Relaxed crystal structures

SrBiCuOSe2 (P21/m), relaxed in r2SCAN+rVV10:
{"group": "P2_1/m", "cell": {"a": 7.625, "b": 4.036, "c": 9.15, "beta": 113.93}, "sites": [["Sr", "2e", 0.1495, 0.25, 0.4109], ["Cu", "2e", 0.8697, 0.25, 0.9671], ["Bi", "2e", 0.6082, 0.25, 0.2011], ["O", "2e", 0.8292, 0.25, 0.4266], ["Se", "2e", 0.1319, 0.25, 0.8721], ["Se", "2e", 0.5877, 0.25, 0.7072]]}

PbLuCuSe3 (Cmcm), relaxed in r2SCAN+rVV10:
{"group": "Cmcm", "cell": {"a": 3.992, "b": 13.418, "c": 10.345}, "sites": [["Pb", "4c", 0, 0.2436, 0.25], ["Lu", "4a", 0, 0, 0], ["Cu", "4c", 0, 0.5321, 0.25], ["Se", "4c", 0, 0.9221, 0.25], ["Se", "8f", 0, 0.3606, 0.5609]]}

Tl4Bi3Cu3O8 (P1), relaxed in r2SCAN+rVV10:
{"group": "P1", "cell": {"a": 7.943, "b": 7.456, "c": 5.727, "alpha": 93.12, "beta": 98.98, "gamma": 90.45}, "sites": [["Tl", "1a", 0, 0.02, 0.97], ["Tl", "1a", 0.6334, 0.2615, 1.0219], ["Tl", "1a", 0.8274, 0.6157, -0.1151], ["Tl", "1a", 0.4117, 0.6585, -0.0546], ["Bi", "1a", 0.2837, 0.0902, 0.5479], ["Bi", "1a", 0.1074, 0.6646, 0.4455], ["Bi", "1a", 0.6464, 0.8747, 0.3915], ["Cu", "1a", 0.9266, 0.2685, 0.549], ["Cu", "1a", 0.198, 0.3472, -0.0055], ["Cu", "1a", 0.4533, 0.454, 0.4097], ["O", "1a", 0.3464, 0.2574, 0.2391], ["O", "1a", 0.0593, 0.4386, 0.7408], ["O", "1a", 0.5621, 0.6345, 0.5919], ["O", "1a", 0.8029, 0.1132, 0.3395], ["O", "1a", 0.8802, 0.7711, 0.5474], ["O", "1a", 0.544, 0.0259, 0.6589], ["O", "1a", 0.2106, 0.8924, 0.2713], ["O", "1a", 0.2155, 0.8345, 0.7332]]}

PbLuCuTe3 (Cmcm), relaxed in r2SCAN+rVV10:
{"group": "Cmcm", "cell": {"a": 4.235, "b": 14.362, "c": 11.024}, "sites": [["Pb", "4c", 0, 0.2386, 0.25], ["Lu", "4a", 0, 0, 0], ["Cu", "4c", 0, 0.5305, 0.25], ["Te", "4c", 0, 0.9185, 0.25], ["Te", "8f", 0, 0.3584, 0.5615]]}

BiCuHgOSe2 (P21/m), relaxed in r2SCAN+rVV10:
{"group": "P2_1/m", "cell": {"a": 6.96, "b": 4.048, "c": 9.448, "beta": 115.2}, "sites": [["Bi", "2e", 0.1544, 0.25, 0.4276], ["Cu", "2e", 0.8815, 0.25, 0.9645], ["Hg", "2e", 0.5712, 0.25, 0.1794], ["O", "2e", 0.8699, 0.25, 0.4735], ["Se", "2e", 0.1783, 0.25, 0.8954], ["Se", "2e", 0.5626, 0.25, 0.6953]]}
